Relaxed structures from a DFT study of C on B's site in BN (F-43m)

They can include metastable forms, forms that only their symmetry keeps from distorting, and reference structures, such as a clean host or a free molecule. Many lattices were held, and may come from another functional. Learned potentials proposed many of the starting structures, and made any amorphous part.

A supercell with the defect (107 B, 1 C and 108 N atoms, net moment 1 μB), relaxed in HSE06:
216
Lattice="0 10.8294 0 -10.8294 0 0 0 0 10.8294" pbc="T T T"
B -7.226 0.003 0.003
B -9.018 1.812 0.042
B -5.416 1.805 0.002
B -1.796 1.796 0.015
B -10.826 3.603 0.003
B -7.212 3.618 0.007
B -3.606 3.604 0.001
B -9.024 5.413 0.002
B -5.414 5.416 0.001
B -7.225 7.223 0.001
B -9.033 9.033 0.015
N -0.911 9.918 0.842
N -6.316 0.905 0.905
N -2.705 0.9 0.9
N -8.095 2.734 0.911
N -4.509 2.707 0.903
N -0.893 2.701 0.903
N -9.925 4.513 0.905
N -6.309 4.52 0.904
N -2.705 4.509 0.901
N -8.123 6.32 0.903
N -4.513 6.316 0.901
N -0.903 6.315 0.9
N -9.93 8.124 0.9
N -6.321 8.125 0.901
N -2.716 8.113 0.896
N -8.128 9.936 0.903
N -4.514 9.926 0.9
N -9.826 1.003 1.003
B -9.017 0.042 1.812
B -5.416 0.002 1.805
B -1.796 0.015 1.796
B -10.787 1.812 1.812
B -7.211 1.815 1.815
B -3.609 1.806 1.806
B -9.014 3.618 1.815
B -5.41 3.614 1.808
B -1.797 3.605 1.804
B -10.828 5.413 1.805
B -7.215 5.42 1.808
B -3.607 5.414 1.804
B -9.023 7.221 1.806
B -5.415 7.222 1.804
B -1.805 7.218 1.799
B -10.814 9.033 1.796
B -7.224 9.032 1.804
B -3.611 9.024 1.799
N -8.095 0.911 2.734
N -4.509 0.903 2.706
N -0.893 0.903 2.701
N -9.918 2.734 2.734
N -6.307 2.714 2.714
N -2.704 2.706 2.706
N -8.115 4.522 2.714
N -4.508 4.515 2.708
N -0.9 4.513 2.708
N -9.926 6.32 2.706
N -6.315 6.322 2.708
N -2.705 6.318 2.704
N -8.123 8.126 2.706
N -4.511 8.124 2.704
N -0.902 8.132 2.693
N -9.926 9.936 2.701
N -6.316 9.929 2.708
N -2.697 9.928 2.693
B -10.826 0.003 3.603
B -7.212 0.008 3.618
B -3.606 0.002 3.604
B -9.014 1.815 3.618
B -5.41 1.808 3.614
B -1.798 1.804 3.605
B -10.822 3.618 3.618
B -7.214 3.615 3.615
B -3.605 3.61 3.61
B -9.021 5.42 3.614
B -5.412 5.417 3.611
B -1.803 5.414 3.607
B -10.828 7.223 3.604
B -7.219 7.224 3.61
B -3.609 7.22 3.606
B -9.025 9.032 3.605
B -5.415 9.027 3.607
B -1.802 9.028 3.603
N -9.925 0.905 4.513
N -6.309 0.905 4.52
N -2.705 0.902 4.509
N -8.115 2.714 4.522
N -4.508 2.709 4.514
N -0.9 2.708 4.513
N -9.925 4.52 4.52
N -6.313 4.516 4.516
N -2.705 4.512 4.512
N -8.121 6.322 4.514
N -4.511 6.318 4.511
N -0.902 6.319 4.508
N -9.928 8.125 4.509
N -6.318 8.124 4.512
N -2.707 8.123 4.505
N -8.122 9.929 4.513
N -4.51 9.927 4.508
N -0.902 9.927 4.508
B -9.024 0.002 5.413
B -5.414 0.001 5.415
B -10.828 1.805 5.413
B -7.215 1.808 5.419
B -3.607 1.804 5.414
B -9.021 3.614 5.419
B -5.412 3.611 5.417
B -1.803 3.607 5.414
B -10.828 5.416 5.415
B -7.219 5.417 5.417
B -3.609 5.413 5.413
B -9.025 7.222 5.414
B -5.416 7.22 5.413
B -1.806 7.217 5.408
B -7.222 9.027 5.414
B -3.612 9.023 5.408
B -0.002 9.024 5.41
B -1.805 10.828 5.41
N -8.123 0.903 6.32
N -4.513 0.901 6.316
N -0.903 0.9 6.315
N -9.926 2.707 6.32
N -6.315 2.709 6.322
N -2.705 2.705 6.318
N -8.121 4.514 6.322
N -4.511 4.511 6.318
N -0.902 4.508 6.319
N -9.928 6.316 6.316
N -6.318 6.318 6.318
N -2.708 6.314 6.314
N -8.125 8.124 6.318
N -4.515 8.121 6.314
N -0.906 8.117 6.31
N -9.929 9.926 6.315
N -6.321 9.927 6.319
N -2.712 9.924 6.31
B -7.225 0.002 7.223
B -9.023 1.806 7.22
B -5.416 1.804 7.222
B -1.805 1.799 7.218
B -10.828 3.604 7.223
B -7.219 3.61 7.224
B -3.609 3.606 7.22
B -9.025 5.414 7.222
B -5.416 5.413 7.22
B -1.806 5.409 7.217
B -7.223 7.22 7.22
B -3.614 7.215 7.215
B -0.004 7.212 7.212
B -9.03 9.024 7.218
B -5.421 9.023 7.217
B -1.813 9.016 7.206
B -3.617 10.825 7.212
B -0.004 10.825 7.212
N -9.93 0.9 8.124
N -6.321 0.902 8.125
N -2.716 0.896 8.113
N -8.123 2.706 8.126
N -4.511 2.705 8.124
N -0.902 2.693 8.132
N -9.928 4.509 8.125
N -6.318 4.512 8.124
N -2.707 4.506 8.122
N -8.125 6.318 8.124
N -4.515 6.314 8.121
N -0.906 6.31 8.117
N -9.933 8.113 8.113
N -6.324 8.123 8.122
N -2.714 8.115 8.115
N -8.136 9.928 8.132
N -4.519 9.924 8.117
N -0.914 9.916 8.105
B -9.033 0.015 9.033
B -10.814 1.796 9.033
B -7.224 1.804 9.032
B -3.611 1.799 9.024
B -9.025 3.605 9.032
B -5.415 3.607 9.026
B -1.802 3.603 9.027
B -7.222 5.414 9.026
B -3.612 5.409 9.023
B -0.002 5.41 9.024
B -9.03 7.218 9.024
B -5.421 7.217 9.023
B -1.813 7.206 9.016
B -7.226 9.028 9.027
B -3.623 9.016 9.016
B -0.022 8.997 8.996
B -5.419 10.827 9.024
B -1.833 10.808 8.996
N -0.911 0.843 9.918
N -8.128 0.903 9.936
N -4.514 0.9 9.926
N -9.927 2.701 9.936
N -6.316 2.708 9.929
N -2.697 2.693 9.927
N -8.122 4.513 9.929
N -4.511 4.508 9.927
N -0.902 4.509 9.927
N -9.929 6.315 9.926
N -6.321 6.319 9.927
N -2.712 6.31 9.923
N -8.136 8.132 9.927
N -4.519 8.118 9.923
N -0.914 8.105 9.915
N -9.987 9.918 9.918
N -6.321 9.927 9.927
N -2.724 9.916 9.915
C -0.175 10.654 10.654
B -1.805 5.41 10.827
B -3.617 7.212 10.825
B -0.004 7.212 10.825
B -5.419 9.024 10.827
B -1.833 8.997 10.807
B -3.617 10.825 10.825
